Relaxed surfaces of InHf3S6 (C2/m)

Miller indices refer to the conventional cell with roughly a = 6.2 Å, b = 10.8 Å, c = 7.8 Å, beta = 105.5°. A slab's termination, or an adsorbate's site, needn't be the most stable one. Unless it was free, the lattice is the bulk crystal's, which may come from another functional.

A (130) slab (24 Hf, 8 In and 48 S atoms), relaxed in r2SCAN+rVV10:
80
Lattice="10.7755 0 0 -3.5764 15.0085 0 0 0 27.3232" pbc="T T F"
In 4.531 14.831 7.461
S 8.1 9.7 7.849
S 4.49 9.669 7.869
S 6.327 1.929 7.994
S 9.837 1.975 7.954
S 2.698 1.696 8.217
S 0.912 9.352 8.157
Hf 6.291 10.7 9.124
Hf 8.076 3.172 9.246
Hf -0.902 10.671 9.187
Hf 2.72 10.677 9.187
Hf 0.905 3.04 9.262
Hf 4.487 3.052 9.261
S -0.858 4.821 9.821
S 2.686 4.753 9.782
S 6.257 4.806 9.82
S 0.905 12.38 9.795
S 4.509 12.431 9.847
S -2.685 12.425 9.866
In 0.931 7.319 10.348
In -0.876 14.765 10.479
S 6.298 9.642 11.31
S 0.881 2.017 11.436
S 4.504 2.014 11.425
S 8.092 2.081 11.386
S -0.906 9.594 11.359
S 2.725 9.597 11.352
Hf 2.684 3.747 12.219
Hf -0.859 3.793 12.21
Hf 6.266 3.778 12.185
Hf -2.669 11.323 12.177
Hf 0.906 11.295 12.187
Hf 4.493 11.33 12.159
S 0.919 5.419 12.89
S 4.491 5.397 12.91
S 8.068 5.389 12.924
S -0.88 12.915 12.945
S 2.704 12.915 12.952
S 6.287 12.905 12.974
In 6.283 7.711 13.581
In 8.092 0.221 13.742
S 4.511 10.036 14.349
S 2.68 2.513 14.433
S 6.307 2.543 14.399
S 9.884 2.535 14.414
S 0.902 10.025 14.379
S 8.094 10.026 14.371
Hf 4.459 4.139 15.113
Hf 0.915 4.185 15.104
Hf 8.108 4.154 15.138
Hf -0.883 11.645 15.137
Hf 2.692 11.618 15.146
Hf 6.306 11.611 15.164
S -0.905 5.918 15.898
S 2.718 5.915 15.887
S 6.283 5.851 15.937
S -2.703 13.343 15.971
S 0.928 13.346 15.964
S 4.5 13.299 16.013
In 0.899 8.176 16.844
In 2.668 0.613 16.975
S 4.457 3.111 17.502
S 8.118 3.126 17.503
S 0.914 3.179 17.541
S 2.708 10.516 17.457
S 6.29 10.51 17.476
S -0.882 10.56 17.528
Hf 6.299 4.76 18.077
Hf -0.887 4.88 18.062
Hf 2.694 4.892 18.061
Hf -2.697 12.263 18.136
Hf 0.925 12.27 18.136
Hf 4.507 12.24 18.199
S 0.901 6.236 19.107
S -0.889 13.589 19.166
S 8.048 6.003 19.33
S 4.538 5.957 19.369
S 2.698 13.241 19.474
S 6.309 13.271 19.454
In 6.268 8.109 19.862

A (131) slab (12 Hf, 4 In and 24 S atoms), relaxed in r2SCAN+rVV10 with the first 20 atoms held:
40
Lattice="9.2392 0 0 -4.1976 9.9243 0 0 0 23.5225" pbc="T T F"
S 5.234 1.234 10.225
S 3.83 4.544 10.217
S 2.439 7.849 10.221
Hf 2.873 2.186 10.403
Hf 1.472 5.495 10.405
In 5.394 7.148 10.403
Hf 0.077 8.801 10.4
S 0.512 3.138 10.58
S -0.891 6.447 10.585
S -2.281 9.753 10.589
S 3.143 2.296 12.938
S 1.741 5.606 12.942
S 0.336 8.916 12.934
In 6.098 1.596 13.12
Hf 0.781 3.249 13.117
Hf -0.62 6.558 13.12
Hf -2.021 9.867 13.122
S -0.186 0.895 13.301
S -1.577 4.2 13.306
S -2.981 7.509 13.297
S 5.725 3.353 7.015
S 7.121 0.117 7.06
S 4.487 6.772 7.419
In -0.665 2.652 7.657
Hf 4.988 1.124 7.809
S 2.647 2.114 7.832
Hf 3.673 4.48 7.82
S 1.317 5.42 7.78
Hf 2.269 7.776 7.826
S -0.124 8.701 7.836
S 2.377 0.043 15.687
Hf -0.016 0.968 15.697
S 0.935 3.324 15.742
Hf -1.42 4.264 15.703
S -0.394 6.63 15.69
Hf -2.736 7.62 15.713
In 2.918 6.092 15.866
S 7.005 1.972 16.104
S 5.767 5.391 16.507
S 4.371 8.627 16.463

A (13-1) slab (12 Hf, 4 In and 24 S atoms), relaxed in r2SCAN+rVV10:
40
Lattice="8.5163 0 0 3.9612 9.7654 0 0 0 26.7881" pbc="T T F"
S 2.481 4.105 7.388
S 9.443 7.368 7.384
S 4.292 1.012 7.489
In 6.623 2.114 8.583
Hf 2.845 2.349 9.018
Hf 9.854 5.559 8.961
Hf 8.36 8.807 8.999
S 2.452 0.137 10.254
S 9.443 3.415 10.327
S 7.923 6.648 10.328
S 4.59 3.135 10.504
S 3.026 6.365 10.51
S 10.073 9.626 10.509
In 5.547 7.526 11.892
Hf 4.248 0.982 11.985
Hf 2.704 4.226 11.97
Hf 9.705 7.492 11.984
S 2.425 2.116 13.323
S 9.432 5.367 13.335
S 7.888 8.625 13.318
S 6.108 1.848 13.47
S 4.564 5.105 13.453
S 11.571 8.356 13.465
Hf 4.29 2.981 14.804
Hf 2.775 6.246 14.818
Hf 9.747 9.49 14.804
In 8.449 2.947 14.897
S 3.923 0.846 16.279
S 2.453 4.108 16.279
S 9.406 7.337 16.284
S 7.583 0.57 16.535
S 6.073 3.825 16.46
S 4.553 7.058 16.462
Hf 5.636 1.666 17.789
Hf 4.142 4.914 17.828
Hf 11.15 8.124 17.77
In 7.373 8.358 18.205
S 9.704 9.461 19.299
S 4.552 3.104 19.404
S 2.999 6.368 19.4

A (20-1) slab (24 Hf, 8 In and 48 S atoms), relaxed in r2SCAN+rVV10:
80
Lattice="9.2392 0 0 -3.325 17.5064 0 0 0 27.3216" pbc="T T F"
In 5.605 4.032 7.456
S 4.909 1.369 7.926
S 2.853 4.208 7.919
S -1.351 10.061 7.892
S 5.788 13.016 7.899
S 0.99 7.31 8.183
S 3.951 16.131 8.207
Hf 5.988 10.937 9.135
Hf 2.94 2.104 9.244
Hf 0.927 5.098 9.245
Hf -1.158 8.03 9.197
Hf 3.913 13.853 9.199
Hf 1.81 16.75 9.247
S 0.532 2.613 9.838
S 7.747 5.56 9.792
S 5.616 8.457 9.836
S 3.537 11.371 9.836
S 1.486 14.326 9.788
S -0.674 17.179 9.84
In 2.596 8.525 10.413
In 5.551 17.22 10.441
S 6.815 11.518 11.346
S 3.841 2.764 11.375
S 1.814 5.697 11.394
S -0.314 8.652 11.375
S 4.783 14.445 11.377
S 2.66 17.412 11.395
Hf 3.526 0.304 12.208
Hf 1.415 3.229 12.21
Hf -0.628 6.179 12.189
Hf 6.473 9.071 12.173
Hf 4.383 12 12.171
Hf 2.329 14.936 12.177
S 1.167 0.832 12.936
S 8.304 3.792 12.942
S 6.247 6.673 12.941
S 4.124 9.598 12.927
S 2.03 12.535 12.929
S -0.038 15.401 12.931
In -0.872 12.617 13.616
In 5.377 3.878 13.705
S 4.544 1.094 14.391
S 2.476 3.96 14.392
S 0.382 6.897 14.394
S -1.742 9.822 14.38
S 5.441 12.704 14.38
S 3.339 15.663 14.385
Hf 2.176 1.559 15.144
Hf 7.272 7.425 15.149
Hf 5.133 10.316 15.133
Hf 3.09 13.266 15.112
Hf 0.98 16.191 15.114
Hf 0.123 4.496 15.151
S -0.277 2.05 15.944
S 4.82 7.843 15.947
S 2.691 10.798 15.928
S 0.664 13.731 15.946
S -1.48 16.589 15.927
S 6.929 4.978 15.975
In 1.91 7.97 16.909
In 4.869 16.782 16.88
S 3.019 2.169 17.533
S 0.969 5.124 17.485
S -1.11 8.038 17.486
S 5.998 10.935 17.529
S 3.974 13.883 17.483
S 1.854 16.823 17.481
Hf 0.592 2.642 18.122
Hf 5.663 8.465 18.125
Hf 3.579 11.398 18.076
Hf 1.566 14.392 18.077
Hf -0.629 17.252 18.074
Hf 7.757 5.558 18.186
S 0.555 0.364 19.114
S 3.516 9.185 19.139
S 7.957 3.48 19.422
S 5.856 6.435 19.43
S 1.652 12.288 19.403
S -0.404 15.126 19.395
In -1.099 12.463 19.866

A (130) slab (12 Hf, 4 In and 24 S atoms), relaxed in r2SCAN+rVV10 with the first 16 atoms held:
40
Lattice="7.7143 0 0 2.4978 10.482 0 0 0 26.6075" pbc="T T F"
S 5.84 1.377 11.296
S 6.679 4.863 11.298
S 7.512 8.36 11.303
Hf 3.857 0 12.121
Hf 4.69 3.496 12.124
Hf 5.522 6.986 12.118
S 2.7 2.122 12.94
S 3.533 5.619 12.945
S 4.372 9.105 12.946
In 9.38 7.911 13.662
S 5.847 3.217 14.383
S 6.673 6.716 14.377
S 7.512 10.203 14.379
Hf 3.857 1.844 15.199
Hf 4.69 5.34 15.202
Hf 5.522 8.835 15.205
In 9.589 7.893 7.49
S 7.096 6.658 7.849
S 7.861 10.068 7.808
S 6.554 3.056 8.131
Hf 4.814 1.627 9.138
Hf 5.631 5.112 9.153
Hf 6.354 8.623 9.187
S 3.577 3.749 9.741
S 2.707 0.305 9.81
S 4.35 7.241 9.807
In 0.815 2.593 10.489
S 1.763 0.49 15.959
S 2.607 4.003 15.966
S 3.449 7.478 15.997
In 7.661 2.784 16.969
S 5.719 5.102 17.51
S 6.524 8.584 17.522
S 4.852 1.613 17.573
Hf 2.754 0.233 18.161
Hf 3.601 3.774 18.171
Hf 4.433 7.266 18.22
S 1.891 2.314 19.181
S 3.746 9.27 19.39
S 3.018 5.734 19.468

A (10-1) slab (12 Hf, 4 In and 24 S atoms), relaxed in r2SCAN+rVV10 with the first 20 atoms held:
40
Lattice="8.5163 0 0 0 10.7742 0 0 0 23.5051" pbc="T T F"
S 3.969 1.793 10.215
S 3.979 5.387 10.216
S 3.969 8.981 10.215
In 1.518 0 10.395
Hf 5.776 0 10.395
Hf 5.776 3.588 10.395
Hf 5.776 7.186 10.395
S 7.584 1.793 10.575
S 7.574 5.387 10.574
S 7.584 8.981 10.575
S 5.497 0 12.931
S 5.488 3.594 12.93
S 5.488 7.18 12.93
Hf 7.295 1.799 13.11
In 3.037 5.387 13.11
Hf 7.295 5.387 13.11
Hf 7.295 8.975 13.11
S 0.576 0 13.289
S 0.586 3.594 13.29
S 0.586 7.18 13.29
S 2.683 3.62 7.023
S 2.683 7.154 7.023
S 2.495 0 7.429
In 0.345 5.387 7.653
S 5.937 0 7.781
Hf 4.151 1.785 7.819
S 6.01 3.584 7.82
Hf 4.23 5.387 7.8
S 6.01 7.19 7.82
Hf 4.151 8.989 7.819
Hf 0.325 0 15.705
S 7.061 1.803 15.685
Hf 0.404 3.602 15.686
S 7.134 5.387 15.724
Hf 0.404 7.172 15.686
S 7.061 8.971 15.685
In 4.21 0 15.852
S 2.061 5.387 16.076
S 1.872 1.767 16.482
S 1.872 9.007 16.482

A (100) slab (12 Hf, 4 In and 24 S atoms), relaxed in r2SCAN+rVV10:
40
Lattice="7.7143 0 0 0 10.7742 0 0 0 26.7915" pbc="T T F"
S 4.152 3.573 7.388
S 4.152 7.201 7.388
S 3.795 0 7.487
In 1.23 0 8.597
Hf 4.549 1.815 9.012
Hf 4.553 5.387 8.951
Hf 4.549 8.959 9.012
S 5.831 0 10.261
S 5.855 3.607 10.322
S 5.855 7.167 10.322
S 2.641 1.81 10.505
S 2.696 5.387 10.525
S 2.641 8.964 10.505
In 7.638 5.387 11.905
Hf 3.869 0 11.97
Hf 3.89 3.59 11.986
Hf 3.89 7.184 11.986
S 5.045 1.779 13.32
S 5.057 5.387 13.326
S 5.045 8.995 13.32
S 1.825 0 13.466
S 1.837 3.608 13.471
S 1.837 7.166 13.471
Hf 2.992 1.797 14.806
Hf 3.013 5.387 14.822
Hf 2.992 8.977 14.806
In 6.958 0 14.886
S 4.186 0 16.267
S 4.24 3.577 16.286
S 4.24 7.197 16.286
S 1.027 1.78 16.47
S 1.051 5.387 16.531
S 1.027 8.994 16.47
Hf 2.328 0 17.841
Hf 2.333 3.572 17.779
Hf 2.333 7.202 17.779
In 5.652 5.387 18.194
S 3.086 5.387 19.304
S 2.73 1.814 19.403
S 2.73 8.96 19.403
